Relaxed surfaces of AlNi2Ga2 (P-3m1)

Miller indices refer to the conventional cell with roughly a = 4.0 Å, c = 4.9 Å. A slab's termination, or an adsorbate's site, needn't be the most stable one. Unless it was free, the lattice is the bulk crystal's, which may come from another functional.

A (0001) slab (3 Al, 6 Ga and 6 Ni atoms), relaxed in r2SCAN:
15
Lattice="4.0202 0 0 -2.0101 3.4816 0 0 0 27.0707" pbc="T T F"
Ga 0 2.321 7.049
Ni 2.01 1.161 7.96
Al 0 0 8.597
Ni 0 2.321 9.442
Ga 2.01 1.161 10.395
Ga 0 2.321 11.821
Ni 2.01 1.161 12.847
Al 0 0 13.535
Ni 0 2.321 14.224
Ga 2.01 1.161 15.25
Ga 0 2.321 16.676
Ni 2.01 1.161 17.629
Al 0 0 18.473
Ni 0 2.321 19.11
Ga 2.01 1.161 20.022

A (01-11) slab (6 Al, 12 Ga and 12 Ni atoms), relaxed in r2SCAN:
30
Lattice="4.0202 0 0 -2.0101 5.9488 0 0 0 29.8437" pbc="T T F"
Ga 2.01 3.436 7.26
Ni 0 4.792 7.497
Al 0 0.155 7.681
Ni 2.01 1.272 8.385
Ga 0 2.739 8.74
Ga 0 5.274 9.846
Ni 0 0.808 10.143
Al 2.01 2.063 10.661
Ni 0 3.286 11.242
Ga 2.01 4.799 11.566
Ga 0 1.321 12.627
Ni 2.01 2.837 12.963
Al 0 4.077 13.518
Ni 2.01 5.312 14.046
Ga 2.01 0.881 14.387
Ga 2.01 3.359 15.457
Ni 0 4.877 15.798
Al 0 0.163 16.325
Ni 2.01 1.403 16.881
Ga 0 2.919 17.216
Ga 0 5.389 18.278
Ni 0 0.954 18.602
Al 2.01 2.177 19.183
Ni 0 3.431 19.701
Ga 2.01 4.914 19.997
Ga 0 1.501 21.104
Ni 2.01 2.968 21.459
Al 0 4.084 22.163
Ni 2.01 5.397 22.347
Ga 2.01 0.804 22.584

A (11-20) slab (6 Al, 12 Ga and 12 Ni atoms), relaxed in r2SCAN:
30
Lattice="4.8235 0 0 0 6.9632 0 0 0 24.0306" pbc="T T F"
Al 0 0 6.964
Ga 1.727 2.357 6.961
Ga 3.096 4.606 6.961
Ni 4.161 2.332 7.06
Ni 0.663 4.631 7.06
Ni 0.686 1.14 9.037
Ga 3.096 1.161 8.961
Al 0 3.482 9.022
Ga 1.727 5.802 8.961
Ni 4.137 5.823 9.037
Al 0 0 11.021
Ga 1.728 2.316 11.006
Ni 4.137 2.316 11.013
Ni 0.687 4.647 11.013
Ga 3.095 4.647 11.006
Ni 0.687 1.166 13.017
Ga 3.095 1.165 13.025
Al 0 3.482 13.01
Ga 1.728 5.798 13.025
Ni 4.137 5.797 13.017
Al 0 0 15.008
Ni 4.137 2.342 14.994
Ni 0.686 4.621 14.994
Ga 1.727 2.32 15.069
Ga 3.096 4.643 15.069
Ni 0.663 1.149 16.971
Ni 4.161 5.814 16.971
Ga 3.096 1.124 17.069
Al 0 3.482 17.067
Ga 1.727 5.839 17.069

A (10-10) slab (4 Al, 8 Ga and 8 Ni atoms), relaxed in r2SCAN with the first 7 atoms held:
20
Lattice="4.0202 0 0 0 4.8235 0 0 0 26.7459" pbc="T T F"
Ga 2.01 1.722 11.632
Ni 2.01 4.139 11.632
Al 0 0 12.793
Ni 2.01 0.684 13.953
Ga 2.01 3.102 13.953
Ga 0 1.722 15.114
Ni 0 4.139 15.114
Ga 2.01 3.125 7.141
Ni 2.01 0.702 7.153
Ga 0 1.695 8.045
Ni 0 4.135 8.108
Al 2.01 0.017 9.351
Ga 0 3.096 10.415
Ni 0 0.69 10.484
Al 2.01 0.015 16.294
Ga 0 3.092 17.371
Ni 0 0.688 17.468
Ga 2.01 1.753 18.616
Ni 2.01 4.16 18.652
Al 0 4.506 19.7

A (01-12) slab (6 Al, 12 Ga and 12 Ni atoms), relaxed in r2SCAN:
30
Lattice="4.0202 0 0 0 8.4707 0 0 0 24.0894" pbc="T T F"
Al 2.01 5.708 6.863
Ga 2.01 8.45 7.007
Ni 0 4.382 7.114
Ga 2.01 2.968 7.231
Ni 0 6.987 7.224
Al 0 0.036 9.017
Ga 0 2.884 8.964
Ni 2.01 7.118 9.032
Ni 2.01 1.369 9.129
Ga 0 5.634 9.183
Ni 0 1.514 10.937
Al 2.01 2.871 11.031
Ga 2.01 5.753 10.991
Ni 0 4.219 11.148
Ga 2.01 8.442 11.133
Ni 2.01 4.367 12.942
Ga 0 0.144 12.956
Ga 0 2.833 13.098
Al 0 5.716 13.059
Ni 2.01 7.072 13.153
Ga 2.01 2.952 14.907
Ni 0 7.217 14.961
Al 2.01 0.079 15.073
Ni 0 1.468 15.057
Ga 2.01 5.702 15.125
Ni 2.01 1.599 16.865
Ga 0 5.618 16.858
Ni 2.01 4.204 16.975
Ga 0 0.136 17.083
Al 0 2.879 17.226

A (02-21) slab (14 Al, 28 Ga and 28 Ni atoms), relaxed in r2SCAN:
70
Lattice="4.0202 0 0 0 20.512 0 0 0 25.442" pbc="T T F"
Al 0 0.313 6.969
Ga 2.01 3.41 7.345
Ga 0 13.737 7.43
Ni 2.01 1.01 7.857
Ni 2.01 14.937 7.937
Ni 0 4.676 7.959
Ni 0 11.346 8.014
Al 2.01 5.878 8.501
Ga 2.01 12.565 8.508
Al 0 16.173 8.496
Ga 0 2.411 8.676
Ga 0 9.046 8.728
Ga 2.01 19.279 8.66
Ni 0 0.136 9.425
Ni 2.01 10.359 9.376
Ni 2.01 17.04 9.442
Ni 0 6.772 9.46
Ga 2.01 8.113 10.218
Ga 0 18.385 10.219
Al 2.01 1.181 10.273
Al 0 11.433 10.303
Ga 2.01 14.76 10.326
Ga 0 4.531 10.374
Ni 2.01 5.868 11.039
Ni 0 16.13 11.019
Ni 2.01 12.49 11.126
Ni 0 2.236 11.167
Ga 2.01 3.597 11.894
Al 0 6.931 11.886
Ga 2.01 10.203 11.916
Ga 0 13.847 11.861
Al 2.01 17.178 11.855
Ga 0 20.465 11.942
Ni 2.01 1.325 12.673
Ni 0 11.584 12.68
Ni 2.01 7.937 12.762
Ni 0 18.196 12.769
Ga 0 9.317 13.526
Ga 0 15.924 13.548
Ga 2.01 19.568 13.5
Al 0 2.343 13.587
Ga 2.01 5.673 13.581
Al 2.01 12.59 13.556
Ni 0 7.031 14.316
Ni 2.01 17.284 14.275
Ni 2.01 3.391 14.423
Ni 0 13.653 14.403
Ga 0 4.761 15.116
Al 2.01 8.087 15.139
Ga 2.01 14.99 15.068
Ga 2.01 1.136 15.224
Ga 0 11.407 15.224
Al 0 18.34 15.169
Ni 0 2.48 16
Ni 2.01 12.749 15.982
Ni 2.01 19.385 16.017
Ni 0 9.161 16.066
Ga 2.01 10.474 16.714
Ga 0 0.241 16.782
Ga 2.01 17.11 16.767
Al 2.01 3.347 16.946
Ga 0 6.956 16.934
Al 0 13.643 16.941
Ni 2.01 8.175 17.428
Ni 0 4.583 17.505
Ni 2.01 14.845 17.483
Ni 0 18.51 17.585
Ga 2.01 5.784 18.012
Ga 0 16.111 18.097
Al 2.01 19.208 18.473
